Relaxed structures: CH on SiH

In the stack, the two sheets are strained by up to about 3% to share a cell.

The stack (C14H20Si6), relaxed in r2SCAN+rVV10:
40
Lattice="6.6809 0 0 -3.3404 5.7858 0 0 0 22.3893" pbc="T T F"
H 0 0 7
H 3.34 1.929 7
H 0 3.857 7
Si 0 0 8.493
Si 3.34 1.929 8.493
Si 0 3.857 8.492
Si 2.227 0 9.216
Si -1.114 1.929 9.216
Si 2.227 3.857 9.216
H 2.227 0 10.708
H -1.114 1.929 10.708
H 2.227 3.857 10.709
H 1.741 0.446 12.719
H -0.644 1.272 12.718
H 3.65 2.099 12.716
H 1.264 2.925 12.717
H -1.122 3.752 12.716
H 3.174 4.579 12.717
H 0.787 5.405 12.716
C 1.741 0.446 13.824
C -0.644 1.272 13.824
C 3.65 2.099 13.823
C 1.264 2.925 13.823
C -1.122 3.752 13.823
C 3.173 4.578 13.824
C 0.787 5.405 13.823
C 0.31 0.17 14.284
C 4.605 0.997 14.284
C 2.219 1.823 14.284
C -0.167 2.649 14.284
C 4.128 3.476 14.283
C 1.742 4.303 14.283
C -0.645 5.129 14.284
H 0.31 0.17 15.39
H 4.605 0.997 15.39
H 2.219 1.823 15.39
H -0.167 2.65 15.39
H 4.128 3.476 15.39
H 1.742 4.303 15.39
H -0.644 5.129 15.39
